Relaxed structures: I4/mcm Nb5Si3(100) on Fm-3m TiC(100)

2 cells of Nb5Si3(100) on 10 of TiC(100), with [001] along [01-2]; the film is strained by −3.6% and −4.3% in the plane and +2.4% along its normal. The learned potential PET-MAD placed the film on the substrate, for up to three pairs of terminations. DFT then relaxed up to 6 Å on each side of the interface, with the rest of the substrate held and the rest of the film rigid, and the same atoms of each slab alone.

The strained slab of I4/mcm Nb5Si3(100) alone (60 Nb and 36 Si atoms), relaxed in r2SCAN+rVV10:
96
Lattice="3.0589 9.1767 0 -9.1767 3.0589 0 0 0 28" pbc="T T F"
Nb -7.281 3.124 6.723
Nb -7.899 5.879 6.723
Nb -5.752 7.712 6.724
Nb -6.37 10.467 6.723
Si -4.96 2.35 7.221
Si -1.043 3.594 7.221
Si -3.431 6.939 7.221
Si 0.486 8.182 7.221
Nb -0.832 0.974 7.965
Nb -5.172 4.97 7.964
Nb 0.698 5.562 7.965
Nb -3.643 9.558 7.964
Nb -3.001 2.972 8.826
Nb -2.237 5.266 8.826
Nb -1.472 7.56 8.826
Nb -0.708 9.855 8.826
Si -7.59 4.501 8.852
Si -6.826 6.795 8.852
Si -6.061 9.089 8.853
Si -5.296 11.384 8.852
Nb -5.995 2.695 9.705
Nb -0.009 3.248 9.705
Nb -4.466 7.283 9.705
Nb 1.521 7.837 9.705
Si -1.882 1.324 10.535
Si -4.122 4.62 10.534
Si -0.352 5.912 10.535
Si -2.592 9.208 10.534
Nb -8.69 3.592 11.07
Nb -6.491 5.409 11.07
Nb -7.16 8.181 11.07
Nb -4.961 9.998 11.07
Nb -4.088 2.06 11.755
Nb -1.916 3.885 11.755
Nb -2.558 6.648 11.755
Nb -0.386 8.473 11.755
Si -6.466 2.854 12.292
Si 0.463 3.089 12.293
Si -4.937 7.442 12.292
Si 1.993 7.677 12.293
Nb -1.362 1.151 13.209
Nb -4.643 4.793 13.207
Nb 0.167 5.739 13.209
Nb -3.113 9.382 13.207
Si -3.002 2.973 13.998
Nb -7.591 4.5 13.999
Si -2.237 5.268 13.999
Nb -6.825 6.794 13.999
Si -1.473 7.562 13.998
Nb -6.061 9.088 13.999
Si -0.708 9.856 13.999
Nb -5.295 11.382 13.999
Nb -5.407 2.499 14.79
Nb -0.598 3.446 14.789
Nb -3.878 7.087 14.79
Nb 0.931 8.035 14.789
Si -0.301 0.794 15.706
Si -5.702 5.146 15.705
Si 1.228 5.382 15.706
Si -4.172 9.735 15.705
Nb -2.675 1.592 16.228
Nb -3.326 4.357 16.229
Nb -1.145 6.18 16.228
Nb -1.797 8.945 16.229
Nb -7.258 3.116 16.893
Nb -7.919 5.884 16.891
Nb -5.729 7.705 16.893
Nb -6.39 10.473 16.891
Si -4.893 2.329 17.438
Si -1.107 3.618 17.436
Si -3.364 6.917 17.438
Si 0.422 8.206 17.436
Nb -0.796 0.965 18.282
Nb -5.206 4.983 18.282
Nb 0.733 5.554 18.282
Nb -3.677 9.572 18.282
Nb -3.001 2.973 19.128
Si -7.588 4.503 19.093
Nb -2.235 5.266 19.128
Si -6.825 6.798 19.092
Nb -1.471 7.561 19.128
Si -6.059 9.091 19.093
Nb -0.706 9.854 19.128
Si -5.296 11.386 19.092
Nb -5.937 2.676 19.988
Nb -0.065 3.269 19.986
Nb -4.407 7.265 19.988
Nb 1.464 7.857 19.986
Si -1.816 1.303 20.78
Si -4.191 4.641 20.779
Si -0.287 5.891 20.78
Si -2.661 9.23 20.779
Nb -8.644 3.578 21.221
Nb -6.536 5.427 21.221
Nb -7.115 8.166 21.221
Nb -5.007 10.015 21.221
